Relaxed crystal structures

V2NiBe2Si (Cmcm), relaxed in r2SCAN:
{"group": "Cmcm", "cell": {"a": 4.499, "b": 7.701, "c": 7.386}, "sites": [["V", "8f", 0, 0.3367, 0.0646], ["Be", "8g", 0.2627, 0.089, 0.25], ["Ni", "4c", 0, 0.8326, 0.25], ["Si", "4a", 0, 0, 0]]}
